Relaxed structures: Pm-3n Mo3Si(111) on P63/mmc Hf2S(0001)

1 cell of Mo3Si(111) on 4 of Hf2S(0001), with [01-1] along [11-20]; the film is strained by −2.5% and −2.5% in the plane and +2.0% along its normal. The learned potential PET-MAD placed the film on the substrate, for up to three pairs of terminations. DFT then relaxed up to 6 Å on each side of the interface, with the rest of the substrate held and the rest of the film rigid, and the same atoms of each slab alone.

The interface (16 Hf, 27 Mo, 8 S and 9 Si atoms), relaxed in r2SCAN+rVV10:
60
Lattice="6.7315 0 0 -3.3657 5.8296 0 0 0 38.4" pbc="T T F"
S 1.681 2.911 7.588
S 5.047 2.911 7.588
S -0.002 5.826 7.588
S 3.364 5.826 7.588
Hf 0.001 1.941 9.123
Hf 3.367 1.941 9.123
Hf -1.682 4.855 9.123
Hf 1.684 4.855 9.123
Hf 1.683 0.971 11.532
Hf 5.048 0.971 11.532
Hf 0 3.886 11.532
Hf 3.366 3.886 11.532
S 3.366 0 13.26
S 1.681 2.933 13.287
S 5.034 2.903 13.288
S -3.347 5.822 13.287
Hf 5.052 0.911 15.007
Hf 1.732 1.004 15.008
Hf -0.052 3.914 15.007
Hf 3.366 3.886 15.048
Hf 0.002 1.945 17.261
Hf 3.672 2.062 17.574
Hf 1.633 4.535 17.573
Hf -1.937 5.062 17.575
Si 3.368 0 19.182
Mo 5.988 0.478 19.563
Mo 1.643 2.027 19.568
Mo -0.893 3.324 19.567
Si 3.366 3.885 19.997
Mo 4.234 1.506 21.002
Mo 0.873 4.328 21.003
Mo -1.735 5.825 21
Si 0.003 1.944 21.706
Mo 2.523 2.446 22.412
Mo -1.692 3.873 22.412
Mo 2.544 5.343 22.411
Si 3.367 0.001 23.101
Mo 0.843 0.488 23.862
Mo 5.051 1.94 23.86
Mo 0.843 3.403 23.861
Si 3.37 3.886 24.576
Mo 2.526 1.459 25.294
Mo -0.84 4.372 25.295
Mo 1.69 5.828 25.295
Si 0.003 1.946 25.997
Mo 4.22 2.418 26.73
Mo 1.673 3.883 26.73
Mo -2.515 5.36 26.731
Si 3.369 0.002 27.451
Mo 5.876 0.511 28.153
Mo 1.675 1.917 28.157
Mo -0.808 3.404 28.157
Si 3.369 3.889 28.776
Mo 4.133 1.493 29.609
Mo 0.914 4.428 29.608
Mo -1.667 5.744 29.609
Si 0.008 1.941 30.271
Mo 2.388 2.617 30.878
Mo -1.757 3.665 30.877
Mo 2.763 5.379 30.877

The strained slab of Pm-3n Mo3Si(111) alone (27 Mo and 9 Si atoms), relaxed in r2SCAN+rVV10:
36
Lattice="6.7315 0 0 -3.3657 5.8296 0 0 0 25.6" pbc="T T F"
Si 3.365 0.009 6.85
Mo 6.031 0.441 7.463
Mo 1.66 2.083 7.458
Mo -0.949 3.319 7.466
Si 3.366 3.89 8.194
Mo 1.681 0.099 8.818
Mo 4.296 1.414 8.817
Mo 0.762 4.325 8.814
Si 0.003 1.948 9.579
Mo 2.544 2.434 10.289
Mo -1.692 3.9 10.293
Mo 2.524 5.333 10.292
Si 3.367 0.001 10.959
Mo 0.845 0.479 11.71
Mo 5.041 1.949 11.712
Mo 0.853 3.409 11.71
Si 3.369 3.889 12.441
Mo 5.055 0.002 13.16
Mo 2.526 1.462 13.159
Mo -0.84 4.375 13.16
Si 0.002 1.949 13.862
Mo 4.22 2.421 14.595
Mo 1.672 3.886 14.595
Mo -2.515 5.363 14.596
Si 3.368 0.005 15.317
Mo 5.876 0.515 16.018
Mo 1.674 1.92 16.022
Mo -0.809 3.407 16.022
Si 3.369 3.892 16.641
Mo 4.132 1.496 17.475
Mo 0.914 4.431 17.473
Mo -1.667 5.747 17.474
Si 0.007 1.944 18.136
Mo 2.387 2.62 18.744
Mo -1.757 3.668 18.743
Mo 2.762 5.382 18.743

The interface (16 Hf, 27 Mo, 8 S and 9 Si atoms), relaxed in r2SCAN+rVV10:
60
Lattice="6.7315 0 0 -3.3657 5.8296 0 0 0 38.4" pbc="T T F"
S 1.681 2.911 7.345
S 5.047 2.911 7.345
S -0.002 5.826 7.345
S 3.364 5.826 7.345
Hf 0.001 1.941 8.879
Hf 3.367 1.941 8.879
Hf -1.682 4.855 8.879
Hf 1.684 4.855 8.879
Hf 1.683 0.971 11.289
Hf 5.048 0.971 11.289
Hf 0 3.886 11.289
Hf 3.366 3.886 11.289
S 3.365 0.02 13.049
S 1.665 2.902 13.049
S 5.048 2.914 12.999
S -3.346 5.819 13.05
Hf 5.108 1.023 14.758
Hf 3.378 3.808 14.758
Hf -0.076 3.912 14.758
Hf 1.683 0.97 14.861
Hf 1.677 4.858 16.895
Hf 0.165 2.203 17.35
Hf 3.503 1.67 17.352
Hf -1.993 4.87 17.352
Mo 5.729 0.504 19.135
Mo 2.621 3.538 19.136
Mo 0.062 4.712 19.138
Si 5.048 2.914 19.584
Mo 3.349 0.959 20.474
Mo 0.866 2.418 20.47
Mo -2.522 5.367 20.469
Si 1.685 4.859 21.246
Mo -0.843 1.473 21.902
Mo 3.384 2.912 21.902
Mo -0.852 4.363 21.905
Si 1.685 0.973 22.615
Mo 4.205 0.492 23.349
Mo 0.84 3.396 23.349
Mo 3.375 4.863 23.351
Si -1.682 2.916 24.076
Mo 0.001 0.975 24.783
Mo 2.526 2.433 24.782
Mo -0.839 5.341 24.783
Si 1.685 4.86 25.502
Mo 4.207 1.449 26.222
Mo 0.012 2.92 26.224
Mo 4.2 4.377 26.222
Si 1.686 0.974 26.94
Mo 5.9 0.479 27.641
Mo 2.515 3.398 27.641
Mo 0.005 4.871 27.639
Si -1.679 2.917 28.341
Mo 3.376 1.045 29.109
Mo 0.778 2.399 29.109
Mo -2.461 5.303 29.107
Si 1.684 4.858 29.73
Mo 5.787 1.397 30.444
Mo 3.379 3.038 30.441
Mo -0.736 4.309 30.444
Si 1.684 0.97 31.082

The strained slab of Pm-3n Mo3Si(111) alone (27 Mo and 9 Si atoms), relaxed in r2SCAN+rVV10:
36
Lattice="6.7315 0 0 -3.3657 5.8296 0 0 0 25.6" pbc="T T F"
Mo 5.648 0.51 6.794
Mo 2.658 3.609 6.785
Mo 0.118 4.626 6.79
Si 5.043 2.919 7.468
Mo 3.334 0.862 8.101
Mo 0.949 2.451 8.104
Mo -2.602 5.424 8.103
Si 1.683 4.857 8.929
Mo -0.816 1.5 9.587
Mo 3.384 2.867 9.583
Mo -0.895 4.372 9.583
Si 1.682 0.97 10.269
Mo 4.204 0.499 11.001
Mo 0.824 3.392 11.002
Mo 3.377 4.849 11.006
Si 5.045 2.912 11.748
Mo -0.003 0.972 12.442
Mo 2.522 2.43 12.441
Mo -0.843 5.338 12.442
Si 1.681 4.857 13.161
Mo 4.204 1.446 13.881
Mo 0.008 2.917 13.883
Mo 4.197 4.375 13.881
Si 1.682 0.971 14.599
Mo 5.896 0.476 15.3
Mo 2.511 3.395 15.3
Mo 0.001 4.868 15.298
Si -1.683 2.914 16
Mo 3.372 1.042 16.768
Mo 0.774 2.396 16.768
Mo -2.465 5.3 16.765
Si 1.68 4.855 17.389
Mo 5.783 1.394 18.103
Mo 3.375 3.035 18.1
Mo -0.74 4.306 18.103
Si 1.68 0.968 18.741
